Relaxed structures from a DFT study of I on O's site at the inversion domain boundary of the type IDB* on (10-10) in ZnO (P63mc)

They can include metastable forms and reference structures, such as a clean host or a free molecule. Learned potentials proposed many of the starting structures, and made any amorphous part.

A guest at one site (IO143Zn144, charge +1), relaxed in r2SCAN:
288
Lattice="9.7068 0 0 0 10.4233 0 0 0 33.7427" pbc="T T T"
Zn 0.001 5.166 0.839
Zn 3.234 5.166 0.839
Zn 6.471 5.167 0.826
O 3.238 8.401 0.845
O 6.471 8.401 0.83
O 9.704 8.401 0.845
Zn 0.008 10.377 0.815
Zn 3.227 10.377 0.815
Zn 6.471 10.375 0.766
O 0.007 3.191 0.862
O 3.229 3.191 0.862
O 6.471 3.194 0.854
O 4.866 0.592 1.711
O 8.076 0.592 1.712
Zn 1.618 7.763 1.743
Zn 4.861 7.757 1.739
Zn 8.082 7.757 1.739
O 1.618 0.573 1.773
Zn 1.618 2.549 1.782
Zn 4.851 2.568 1.769
Zn 8.091 2.568 1.769
O 1.618 5.787 1.791
O 4.858 5.784 1.786
O 8.085 5.784 1.786
Zn 4.908 10.366 3.527
Zn 8.035 10.366 3.527
Zn 1.618 5.102 3.627
Zn 4.874 5.131 3.632
Zn 8.068 5.131 3.632
O 1.618 8.4 3.629
O 4.868 8.392 3.625
O 8.074 8.392 3.625
Zn 1.618 10.377 3.627
O 1.618 3.131 3.681
O 4.849 3.158 3.665
O 8.093 3.158 3.665
O 3.296 0.564 4.496
O 9.647 0.564 4.496
Zn 3.239 7.704 4.466
Zn 9.704 7.704 4.466
O 6.471 0.56 4.57
Zn 6.471 2.544 4.58
Zn 3.237 2.553 4.63
Zn 9.705 2.553 4.63
O 3.237 5.751 4.55
O 6.471 5.77 4.609
O 9.705 5.751 4.55
Zn 6.471 7.742 4.559
Zn 3.676 10.147 6.179
Zn 9.266 10.147 6.179
Zn 3.306 5.269 6.436
Zn 9.636 5.269 6.436
O 3.286 8.242 6.387
O 9.656 8.242 6.387
O 6.471 8.419 6.429
O 6.471 3.167 6.462
O 3.25 3.276 6.478
O 9.692 3.276 6.478
Zn 6.471 5.141 6.481
Zn 6.471 10.404 6.453
Zn 1.618 7.767 7.344
O 4.899 0.576 7.404
O 8.043 0.576 7.404
Zn 4.838 2.617 7.387
Zn 8.104 2.617 7.387
O 1.618 5.653 7.433
O 4.888 5.774 7.438
O 8.054 5.774 7.438
Zn 4.903 7.777 7.397
Zn 8.039 7.777 7.397
I 1.618 0.462 7.478
Zn 1.618 3.244 7.555
O 1.618 7.878 9.314
O 4.846 7.933 9.349
O 8.096 7.933 9.349
Zn 4.839 0.646 9.392
Zn 8.103 0.646 9.392
O 4.844 2.671 9.354
O 8.098 2.671 9.354
Zn 1.618 5.875 9.431
Zn 4.869 5.898 9.41
Zn 8.073 5.898 9.41
O 1.618 2.888 9.487
Zn 1.618 0.977 10.002
O 6.471 0.075 10.298
Zn 6.471 3.278 10.27
O 3.258 5.33 10.326
O 6.471 5.262 10.307
O 9.685 5.33 10.326
Zn 0.024 8.532 10.267
Zn 3.211 8.532 10.267
Zn 6.471 8.52 10.284
O 3.272 0.096 10.428
O 9.67 0.096 10.428
Zn 3.329 3.374 10.362
Zn 9.613 3.374 10.362
O 0.003 7.922 12.146
O 3.233 7.922 12.146
O 6.471 7.884 12.143
Zn 6.471 0.708 12.179
O 3.242 2.683 12.193
O 6.471 2.684 12.151
O 9.7 2.683 12.193
Zn 6.471 5.91 12.185
Zn 3.239 5.953 12.212
Zn 9.703 5.953 12.212
Zn 3.292 0.71 12.323
Zn 9.65 0.71 12.323
O 1.618 0.089 13.132
Zn 1.618 3.325 13.125
Zn 4.872 3.315 13.129
Zn 8.07 3.315 13.129
O 1.618 5.298 13.1
O 4.854 5.288 13.104
O 8.088 5.288 13.104
Zn 1.618 8.531 13.107
Zn 4.862 8.506 13.103
Zn 8.08 8.506 13.103
O 4.902 0.058 13.157
O 8.04 0.058 13.157
Zn 1.618 0.704 15.02
Zn 4.871 0.695 15.028
Zn 8.071 0.695 15.028
O 1.618 2.678 14.973
O 4.858 2.671 14.976
O 8.084 2.671 14.976
Zn 1.618 5.912 14.988
Zn 4.855 5.906 14.989
Zn 8.087 5.906 14.989
O 1.618 7.888 14.958
O 4.854 7.88 14.961
O 8.088 7.88 14.961
O 3.238 0.061 15.911
O 6.471 0.05 15.942
O 9.704 0.061 15.911
Zn 3.237 3.299 15.916
Zn 6.471 3.299 15.928
Zn 9.705 3.299 15.916
O 0 5.274 15.897
O 3.235 5.274 15.897
O 6.471 5.272 15.902
Zn 3.237 8.507 15.905
Zn 6.471 8.499 15.911
Zn 9.705 8.507 15.905
Zn -0.001 0.683 17.789
Zn 3.236 0.683 17.789
Zn 6.471 0.683 17.81
O -0.001 2.659 17.767
O 3.236 2.659 17.767
O 6.471 2.659 17.777
Zn 0 5.895 17.777
Zn 3.235 5.895 17.777
Zn 6.471 5.893 17.782
O 0 7.871 17.759
O 3.236 7.871 17.759
O 6.471 7.867 17.766
O 1.618 0.049 18.698
O 4.849 0.047 18.707
O 8.094 0.047 18.707
Zn 1.618 3.287 18.704
Zn 4.851 3.287 18.709
Zn 8.092 3.287 18.709
O 1.618 5.262 18.692
O 4.851 5.262 18.694
O 8.091 5.262 18.694
Zn 1.618 8.496 18.699
Zn 4.852 8.495 18.702
Zn 8.09 8.495 18.702
Zn 1.618 0.674 20.572
Zn 4.852 0.674 20.579
Zn 8.091 0.674 20.579
O 1.618 2.651 20.56
O 4.853 2.651 20.565
O 8.09 2.651 20.565
Zn 1.618 5.886 20.567
Zn 4.853 5.886 20.57
Zn 8.089 5.886 20.57
O 1.618 7.862 20.556
O 4.853 7.861 20.559
O 8.089 7.861 20.559
O 0.002 0.043 21.491
O 3.233 0.043 21.49
O 6.471 0.043 21.49
Zn 0.001 3.284 21.489
Zn 3.234 3.284 21.489
Zn 6.471 3.284 21.489
O 0.001 5.256 21.486
O 3.235 5.256 21.486
O 6.471 5.256 21.486
Zn 0.001 8.494 21.484
Zn 3.235 8.494 21.484
Zn 6.471 8.494 21.485
O 0 7.853 23.348
O 3.236 7.853 23.348
O 6.471 7.853 23.348
Zn 0 0.665 23.367
Zn 3.235 0.665 23.367
Zn 6.471 0.665 23.367
O 0 2.643 23.352
O 3.235 2.643 23.352
O 6.471 2.643 23.352
Zn 0 5.875 23.365
Zn 3.235 5.875 23.365
Zn 6.471 5.875 23.365
O 1.618 0.057 24.266
O 4.853 0.058 24.266
O 8.089 0.058 24.266
Zn 1.618 3.243 24.258
Zn 4.853 3.243 24.258
Zn 8.089 3.243 24.258
O 1.618 5.271 24.268
O 4.853 5.27 24.268
O 8.089 5.27 24.268
Zn 1.618 8.454 24.253
Zn 4.853 8.454 24.254
Zn 8.089 8.454 24.254
Zn 1.618 0.021 26.228
Zn 4.853 0.022 26.229
Zn 8.089 0.022 26.229
O 1.618 3.207 26.225
O 4.853 3.207 26.225
O 8.089 3.207 26.225
Zn 1.618 5.234 26.232
Zn 4.853 5.234 26.233
Zn 8.089 5.234 26.233
O 1.618 8.417 26.22
O 4.853 8.417 26.221
O 8.089 8.417 26.221
O 0.001 0.623 27.134
O 3.235 0.623 27.134
O 6.471 0.623 27.136
Zn 0 2.601 27.124
Zn 3.235 2.601 27.124
Zn 6.471 2.601 27.126
O 0 5.833 27.143
O 3.235 5.833 27.143
O 6.471 5.833 27.143
Zn 0 7.811 27.119
Zn 3.235 7.811 27.119
Zn 6.471 7.811 27.12
O 0.001 3.218 29.006
O 3.234 3.218 29.006
O 6.471 3.218 29.008
Zn 0.001 5.189 29.003
Zn 3.234 5.189 29.003
Zn 6.471 5.189 29.003
O 0.002 8.428 29.001
O 3.234 8.428 29.001
O 6.471 8.429 29.002
Zn 0.002 10.401 28.992
Zn 3.233 10.401 28.992
Zn 6.471 10.402 28.996
O 1.618 0.611 29.922
O 4.85 0.612 29.915
O 8.092 0.612 29.915
Zn 1.618 2.587 29.923
Zn 4.852 2.587 29.922
Zn 8.09 2.587 29.922
O 1.618 5.82 29.935
O 4.852 5.821 29.932
O 8.09 5.821 29.932
Zn 1.618 7.796 29.916
Zn 4.852 7.796 29.912
Zn 8.09 7.796 29.912
O 1.618 3.207 31.802
O 4.85 3.208 31.802
O 8.093 3.208 31.802
Zn 1.618 5.182 31.789
Zn 4.85 5.182 31.785
Zn 8.092 5.182 31.785
O 1.618 8.418 31.795
O 4.85 8.419 31.79
O 8.092 8.419 31.79
Zn 1.618 10.394 31.772
Zn 4.844 10.395 31.765
Zn 8.098 10.395 31.765
O 0.003 0.598 32.712
O 3.232 0.598 32.712
O 6.471 0.605 32.678
Zn 0.002 2.575 32.72
Zn 3.234 2.575 32.72
Zn 6.471 2.579 32.712
O 0 5.807 32.733
O 3.235 5.807 32.733
O 6.471 5.807 32.722
Zn 0 7.782 32.704
Zn 3.236 7.782 32.704
Zn 6.471 7.781 32.69

A guest at one site (IO143Zn144, charge +1), relaxed in r2SCAN:
288
Lattice="9.7068 0 0 0 10.4233 0 0 0 33.7427" pbc="T T T"
O 0 3.233 0.823
O 3.273 3.247 0.8
O 6.434 3.247 0.8
Zn 0 5.214 0.828
Zn 3.25 5.223 0.83
Zn 6.457 5.223 0.83
O 3.243 8.448 0.843
O 6.464 8.448 0.843
Zn 0 10.417 0.834
Zn 3.245 10.42 0.826
Zn 6.462 10.42 0.826
O 0 8.443 0.859
Zn 1.66 2.611 1.655
Zn 8.047 2.611 1.655
Zn 1.629 7.801 1.745
Zn 8.077 7.801 1.745
O 1.621 0.637 1.773
O 4.853 0.625 1.793
O 8.085 0.637 1.773
Zn 4.853 2.603 1.763
O 1.622 5.83 1.771
O 4.853 5.846 1.798
O 8.084 5.83 1.771
Zn 4.853 7.823 1.776
O 1.653 3.23 3.55
O 8.054 3.23 3.55
O 4.853 3.23 3.641
Zn 1.603 5.224 3.636
Zn 8.104 5.223 3.637
O 1.671 8.447 3.624
O 8.035 8.448 3.624
Zn 1.686 10.403 3.613
Zn 4.853 10.418 3.646
Zn 8.021 10.403 3.613
Zn 4.853 5.207 3.651
O 4.853 8.442 3.659
Zn 0 2.395 4.084
O 0 5.977 4.509
Zn 0 7.967 4.477
O 0 0.509 4.556
O 3.243 0.646 4.607
O 6.464 0.646 4.607
Zn 3.235 2.621 4.559
Zn 6.472 2.622 4.559
O 3.225 5.804 4.6
O 6.482 5.804 4.6
Zn 3.249 7.777 4.582
Zn 6.457 7.777 4.582
O 3.287 8.448 6.442
O 6.42 8.448 6.442
Zn 3.303 10.403 6.449
Zn 6.404 10.403 6.449
Zn 0 0.006 6.481
O 3.282 3.242 6.452
O 6.424 3.242 6.452
I 0 3.366 6.507
Zn 3.209 5.24 6.491
Zn 6.497 5.24 6.491
Zn 0 6.014 6.458
O 0 8.397 6.465
O 4.853 0.655 7.427
Zn 4.853 2.691 7.433
O 4.853 5.765 7.412
O 1.679 6.007 7.412
O 8.027 6.007 7.412
Zn 4.853 7.786 7.402
O 1.659 0.424 7.476
O 8.047 0.424 7.476
Zn 1.696 8.052 7.477
Zn 8.01 8.052 7.477
Zn 2.052 2.377 7.626
Zn 7.654 2.376 7.626
Zn 4.854 0.65 9.409
O 4.854 2.688 9.389
Zn 4.853 5.808 9.39
Zn 1.62 5.899 9.378
Zn 8.087 5.899 9.379
O 4.853 7.837 9.363
O 1.626 7.937 9.419
O 8.081 7.937 9.419
Zn 1.621 0.495 9.492
Zn 8.086 0.495 9.492
O 1.672 2.539 9.492
O 8.034 2.539 9.492
O 0 5.22 10.247
O 3.282 0.005 10.344
O 6.425 0.005 10.344
Zn 0 3.23 10.275
O 3.217 5.241 10.293
O 6.489 5.241 10.293
Zn 3.28 8.452 10.341
Zn 6.427 8.452 10.341
Zn 3.254 3.27 10.387
Zn 6.452 3.27 10.387
Zn 0 8.438 10.374
O 0 10.412 10.379
Zn 3.246 0.647 12.224
Zn 6.461 0.647 12.224
Zn 0 0.674 12.243
O 0 2.642 12.161
O 3.249 2.62 12.221
O 6.458 2.62 12.221
Zn 0 5.823 12.164
Zn 3.234 5.86 12.193
Zn 6.473 5.86 12.193
O 0 7.798 12.207
O 3.241 7.83 12.193
O 6.466 7.83 12.193
O 1.621 0.01 13.116
O 4.854 0.007 13.138
O 8.086 0.01 13.116
Zn 1.612 3.246 13.127
Zn 8.094 3.246 13.127
O 1.617 5.22 13.092
O 4.853 5.229 13.1
O 8.09 5.22 13.092
Zn 1.618 8.455 13.128
Zn 4.853 8.458 13.144
Zn 8.089 8.456 13.128
Zn 4.853 3.256 13.168
Zn 1.62 0.638 14.999
Zn 4.853 0.64 15.012
Zn 8.087 0.638 14.999
O 1.615 2.614 14.978
O 4.853 2.615 15.008
O 8.092 2.614 14.978
Zn 1.615 5.851 14.975
Zn 4.853 5.851 14.988
Zn 8.092 5.852 14.975
O 1.619 7.826 14.98
O 4.853 7.824 14.991
O 8.088 7.826 14.98
O 0 0.008 15.906
O 3.233 0.007 15.914
O 6.474 0.007 15.914
Zn 0 3.246 15.919
Zn 3.227 3.247 15.925
Zn 6.48 3.247 15.925
O 0 5.221 15.894
O 3.232 5.222 15.895
O 6.475 5.222 15.895
Zn 0 8.455 15.916
Zn 3.233 8.455 15.922
Zn 6.473 8.455 15.922
Zn 0 0.641 17.78
Zn 3.234 0.642 17.787
Zn 6.472 0.642 17.787
O 0 2.617 17.772
O 3.233 2.617 17.778
O 6.474 2.617 17.778
Zn 0 5.853 17.77
Zn 3.234 5.852 17.772
Zn 6.472 5.852 17.772
O 0 7.828 17.771
O 3.235 7.827 17.776
O 6.472 7.827 17.776
O 1.616 0.012 18.7
O 4.853 0.013 18.7
O 8.091 0.012 18.7
Zn 1.615 3.251 18.707
Zn 4.853 3.25 18.704
Zn 8.091 3.251 18.707
O 1.616 5.226 18.692
O 4.853 5.225 18.69
O 8.09 5.226 18.692
Zn 1.616 8.461 18.705
Zn 4.853 8.46 18.706
Zn 8.09 8.461 18.705
Zn 1.617 0.649 20.569
Zn 4.853 0.649 20.57
Zn 8.09 0.649 20.569
O 1.617 2.625 20.566
O 4.853 2.625 20.564
O 8.09 2.625 20.566
Zn 1.618 5.861 20.562
Zn 4.853 5.86 20.561
Zn 8.089 5.861 20.562
O 1.617 7.837 20.566
O 4.853 7.836 20.566
O 8.089 7.837 20.566
O 0 0.023 21.49
O 3.235 0.024 21.489
O 6.471 0.024 21.489
Zn 0 3.265 21.485
Zn 3.236 3.264 21.484
Zn 6.471 3.264 21.484
O 0 5.236 21.484
O 3.236 5.236 21.483
O 6.471 5.236 21.483
Zn 0 8.475 21.486
Zn 3.235 8.475 21.486
Zn 6.471 8.475 21.486
Zn 0 0.656 23.361
Zn 3.235 0.656 23.361
Zn 6.471 0.656 23.361
O 0 2.633 23.352
O 3.235 2.633 23.351
O 6.471 2.633 23.351
Zn 0 5.869 23.356
Zn 3.236 5.869 23.356
Zn 6.471 5.869 23.356
O 0 7.846 23.354
O 3.235 7.846 23.354
O 6.471 7.846 23.354
O 1.618 0.054 24.266
O 4.853 0.054 24.266
O 8.089 0.054 24.266
Zn 1.618 3.241 24.251
Zn 4.853 3.241 24.25
Zn 8.089 3.241 24.251
O 1.618 5.267 24.261
O 4.853 5.267 24.261
O 8.089 5.267 24.261
Zn 1.618 8.451 24.256
Zn 4.853 8.451 24.256
Zn 8.089 8.451 24.256
Zn 1.617 0.029 26.228
Zn 4.853 0.029 26.227
Zn 8.09 0.029 26.228
O 1.616 3.215 26.218
O 4.853 3.215 26.218
O 8.091 3.215 26.218
Zn 1.617 5.242 26.224
Zn 4.853 5.242 26.224
Zn 8.09 5.242 26.224
O 1.617 8.426 26.225
O 4.853 8.426 26.225
O 8.09 8.426 26.225
O 0 0.633 27.139
O 3.235 0.633 27.136
O 6.472 0.633 27.136
Zn 0 2.611 27.117
Zn 3.234 2.61 27.111
Zn 6.473 2.61 27.111
O 0 5.844 27.136
O 3.235 5.845 27.133
O 6.472 5.845 27.133
Zn 0 7.822 27.124
Zn 3.235 7.822 27.121
Zn 6.472 7.822 27.121
O 0 3.238 28.997
O 3.232 3.238 28.99
O 6.475 3.238 28.99
Zn 0 5.21 28.997
Zn 3.234 5.21 28.993
Zn 6.473 5.21 28.993
O 0 8.448 29.006
O 3.233 8.448 29.002
O 6.474 8.448 29.002
Zn 0 10.42 28.999
Zn 3.233 10.419 28.995
Zn 6.474 10.419 28.995
O 1.618 0.632 29.929
O 4.853 0.632 29.921
O 8.089 0.632 29.929
Zn 1.618 2.609 29.905
Zn 4.853 2.607 29.888
Zn 8.089 2.609 29.905
O 1.618 5.844 29.927
O 4.853 5.847 29.918
O 8.089 5.844 29.927
Zn 1.617 7.82 29.92
Zn 4.853 7.821 29.911
Zn 8.089 7.82 29.92
Zn 1.618 0.001 31.782
Zn 4.853 0.001 31.774
Zn 8.089 0.001 31.782
O 1.619 3.24 31.784
O 4.853 3.245 31.758
O 8.087 3.24 31.784
Zn 1.619 5.217 31.782
Zn 4.853 5.22 31.773
Zn 8.087 5.216 31.782
O 1.617 8.45 31.799
O 4.853 8.452 31.788
O 8.09 8.45 31.799
O 0 0.629 32.727
O 3.238 0.632 32.721
O 6.469 0.632 32.721
Zn 0 2.604 32.68
Zn 3.248 2.608 32.671
Zn 6.458 2.608 32.671
O 0 5.845 32.721
O 3.239 5.847 32.719
O 6.468 5.847 32.719
Zn 0 7.82 32.713
Zn 3.239 7.822 32.704
Zn 6.467 7.822 32.704

A guest at one site (IO143Zn144, charge +1), relaxed in r2SCAN:
288
Lattice="9.7068 0 0 0 10.4233 0 0 0 33.7427" pbc="T T T"
Zn 3.286 10.381 0.733
Zn 6.421 10.381 0.733
O 3.241 3.18 0.843
O 6.465 3.18 0.843
Zn 0 5.129 0.823
Zn 3.254 5.152 0.823
Zn 6.453 5.152 0.823
O 0 8.426 0.841
O 3.248 8.408 0.838
O 6.459 8.408 0.838
Zn 0 10.403 0.827
O 0 3.156 0.871
O 1.677 0.58 1.705
O 8.03 0.58 1.706
O 1.62 5.788 1.739
O 8.087 5.788 1.739
Zn 1.617 7.743 1.696
Zn 8.09 7.743 1.696
O 4.854 0.574 1.77
Zn 1.632 2.573 1.797
Zn 4.853 2.559 1.775
Zn 8.075 2.573 1.797
O 4.853 5.783 1.804
Zn 4.853 7.757 1.77
Zn 2.013 10.161 3.402
Zn 7.693 10.161 3.402
O 1.675 3.322 3.628
O 8.032 3.322 3.629
Zn 1.694 5.314 3.62
Zn 8.013 5.314 3.62
O 1.656 8.264 3.632
O 8.05 8.264 3.632
O 4.853 8.409 3.644
Zn 4.853 10.389 3.637
O 4.853 3.159 3.659
Zn 4.853 5.129 3.66
O 3.282 0.58 4.609
O 6.425 0.58 4.609
Zn 3.219 2.569 4.588
Zn 6.488 2.569 4.588
Zn 0 3.292 4.615
O 0 5.741 4.628
O 3.278 5.785 4.646
O 6.429 5.785 4.646
Zn 3.29 7.739 4.634
Zn 6.416 7.738 4.634
Zn 0 7.77 4.617
I 0 0.661 4.692
O 3.219 3.161 6.472
O 6.487 3.161 6.472
Zn 3.253 5.141 6.521
Zn 6.453 5.141 6.521
O 0 8.284 6.548
O 3.245 8.434 6.466
O 6.461 8.434 6.466
Zn 3.23 10.416 6.514
Zn 6.477 10.416 6.514
O 0 3.326 6.569
Zn 0 5.314 6.62
Zn 0 10.149 7.142
O 4.853 0.574 7.422
Zn 1.603 2.611 7.437
Zn 4.853 2.597 7.398
Zn 8.103 2.611 7.437
O 4.853 5.795 7.422
Zn 1.695 7.781 7.433
Zn 4.853 7.83 7.412
Zn 8.011 7.781 7.434
O 1.671 5.782 7.459
O 8.036 5.782 7.459
O 1.668 0.561 7.555
O 8.039 0.561 7.555
Zn 4.853 0.642 9.401
O 1.621 2.704 9.395
O 4.853 2.672 9.358
O 8.086 2.704 9.395
Zn 1.63 5.859 9.443
Zn 4.853 5.862 9.401
Zn 8.077 5.859 9.443
O 1.623 7.892 9.384
O 4.853 7.89 9.364
O 8.084 7.892 9.384
Zn 1.664 0.703 9.536
Zn 8.043 0.703 9.536
O 0 0.052 10.314
Zn 0 3.3 10.317
Zn 3.257 3.288 10.309
Zn 6.45 3.288 10.309
O 0 5.274 10.316
O 3.25 5.262 10.322
O 6.456 5.262 10.322
Zn 0 8.489 10.306
Zn 3.244 8.488 10.312
Zn 6.462 8.488 10.312
O 3.272 0.04 10.357
O 6.435 0.04 10.357
Zn 0 0.68 12.213
Zn 3.252 0.685 12.231
Zn 6.455 0.685 12.231
O 0 2.653 12.17
O 3.24 2.657 12.17
O 6.467 2.657 12.17
Zn 0 5.901 12.204
Zn 3.241 5.893 12.204
Zn 6.466 5.893 12.204
O 0 7.873 12.168
O 3.238 7.864 12.173
O 6.468 7.864 12.173
O 1.619 0.045 13.108
O 4.853 0.037 13.14
O 8.087 0.045 13.108
Zn 1.619 3.28 13.11
Zn 4.853 3.282 13.121
Zn 8.087 3.28 13.11
O 1.618 5.256 13.101
O 4.853 5.255 13.113
O 8.089 5.256 13.101
Zn 1.621 8.491 13.111
Zn 4.853 8.486 13.12
Zn 8.086 8.491 13.111
Zn 1.617 0.67 14.987
Zn 4.853 0.671 15.009
Zn 8.089 0.67 14.987
O 1.618 2.646 14.964
O 4.853 2.646 14.973
O 8.088 2.646 14.964
Zn 1.618 5.881 14.98
Zn 4.853 5.881 14.99
Zn 8.089 5.881 14.98
O 1.618 7.857 14.965
O 4.853 7.855 14.974
O 8.089 7.857 14.965
O 0 0.036 15.898
O 3.23 0.035 15.906
O 6.476 0.035 15.906
Zn 0 3.273 15.902
Zn 3.233 3.273 15.907
Zn 6.474 3.273 15.907
O 0 5.248 15.894
O 3.233 5.248 15.898
O 6.474 5.248 15.898
Zn 0 8.483 15.903
Zn 3.234 8.483 15.907
Zn 6.473 8.483 15.907
Zn 0 0.665 17.77
Zn 3.233 0.665 17.776
Zn 6.473 0.665 17.776
O 0 2.641 17.76
O 3.235 2.641 17.764
O 6.472 2.641 17.764
Zn 0 5.876 17.767
Zn 3.235 5.876 17.771
Zn 6.472 5.876 17.771
O 0 7.852 17.76
O 3.235 7.852 17.764
O 6.472 7.852 17.764
O 1.615 0.034 18.691
O 4.853 0.034 18.69
O 8.091 0.034 18.691
Zn 1.616 3.271 18.693
Zn 4.853 3.271 18.693
Zn 8.09 3.271 18.693
O 1.616 5.246 18.689
O 4.853 5.246 18.689
O 8.09 5.246 18.689
Zn 1.617 8.482 18.693
Zn 4.853 8.482 18.693
Zn 8.09 8.482 18.693
Zn 1.617 0.666 20.558
Zn 4.853 0.666 20.558
Zn 8.089 0.666 20.558
O 1.618 2.642 20.556
O 4.853 2.642 20.556
O 8.089 2.642 20.556
Zn 1.618 5.877 20.557
Zn 4.853 5.877 20.558
Zn 8.089 5.877 20.557
O 1.618 7.853 20.555
O 4.853 7.853 20.555
O 8.089 7.853 20.555
O 0 0.038 21.479
O 3.235 0.038 21.479
O 6.471 0.038 21.479
Zn 0 3.278 21.475
Zn 3.235 3.278 21.475
Zn 6.471 3.278 21.475
O 0 5.25 21.48
O 3.235 5.25 21.48
O 6.471 5.25 21.48
Zn 0 8.489 21.474
Zn 3.235 8.489 21.474
Zn 6.471 8.489 21.474
Zn 0 0.666 23.348
Zn 3.236 0.666 23.349
Zn 6.471 0.666 23.349
O 0 2.644 23.344
O 3.236 2.644 23.345
O 6.471 2.644 23.345
O 0 7.853 23.342
O 3.236 7.854 23.343
O 6.471 7.854 23.343
Zn 0 5.876 23.351
Zn 3.236 5.876 23.352
Zn 6.471 5.876 23.352
Zn 1.617 3.248 24.244
Zn 4.853 3.248 24.246
Zn 8.089 3.248 24.244
Zn 1.617 8.457 24.242
Zn 4.853 8.458 24.243
Zn 8.089 8.457 24.242
O 1.617 0.06 24.253
O 4.853 0.061 24.255
O 8.089 0.06 24.253
O 1.618 5.274 24.26
O 4.853 5.274 24.261
O 8.089 5.274 24.26
Zn 1.615 0.03 26.21
Zn 4.853 0.031 26.214
Zn 8.091 0.03 26.21
O 1.616 3.215 26.216
O 4.853 3.214 26.218
O 8.09 3.215 26.216
Zn 1.616 5.241 26.219
Zn 4.853 5.241 26.22
Zn 8.09 5.241 26.219
O 1.616 8.425 26.214
O 4.853 8.425 26.215
O 8.09 8.425 26.214
O 0 0.629 27.126
O 3.233 0.63 27.12
O 6.474 0.63 27.12
Zn 0 2.608 27.112
Zn 3.234 2.608 27.109
Zn 6.473 2.608 27.109
O 0 5.839 27.137
O 3.235 5.84 27.133
O 6.472 5.84 27.133
Zn 0 7.817 27.11
Zn 3.234 7.817 27.106
Zn 6.472 7.817 27.106
O 0 3.223 28.999
O 3.231 3.223 28.997
O 6.476 3.223 28.997
Zn 0 5.194 28.993
Zn 3.232 5.194 28.988
Zn 6.475 5.194 28.988
O 0 8.432 28.998
O 3.232 8.434 28.994
O 6.474 8.433 28.994
Zn 0 10.405 28.978
Zn 3.227 10.406 28.971
Zn 6.48 10.406 28.971
O 1.615 0.614 29.913
O 4.853 0.618 29.879
O 8.092 0.614 29.913
Zn 1.616 2.591 29.912
Zn 4.853 2.593 29.899
Zn 8.091 2.591 29.912
O 1.618 5.824 29.929
O 4.853 5.824 29.917
O 8.089 5.824 29.929
Zn 1.618 7.8 29.906
Zn 4.853 7.798 29.893
Zn 8.089 7.799 29.906
Zn 4.853 10.39 31.712
O 1.612 3.21 31.797
O 4.853 3.212 31.782
O 8.095 3.21 31.797
Zn 1.617 5.185 31.779
Zn 4.853 5.185 31.765
Zn 8.09 5.185 31.779
O 1.619 8.418 31.793
O 4.853 8.417 31.78
O 8.087 8.418 31.793
Zn 1.609 10.394 31.759
Zn 8.098 10.394 31.759
O 0 0.595 32.715
O 3.248 0.607 32.658
O 6.459 0.607 32.658
Zn 0 2.571 32.714
Zn 3.237 2.583 32.696
Zn 6.469 2.584 32.696
O 0 5.808 32.729
O 3.24 5.805 32.722
O 6.466 5.805 32.722
Zn 0 7.784 32.697
Zn 3.241 7.777 32.691
Zn 6.466 7.777 32.691
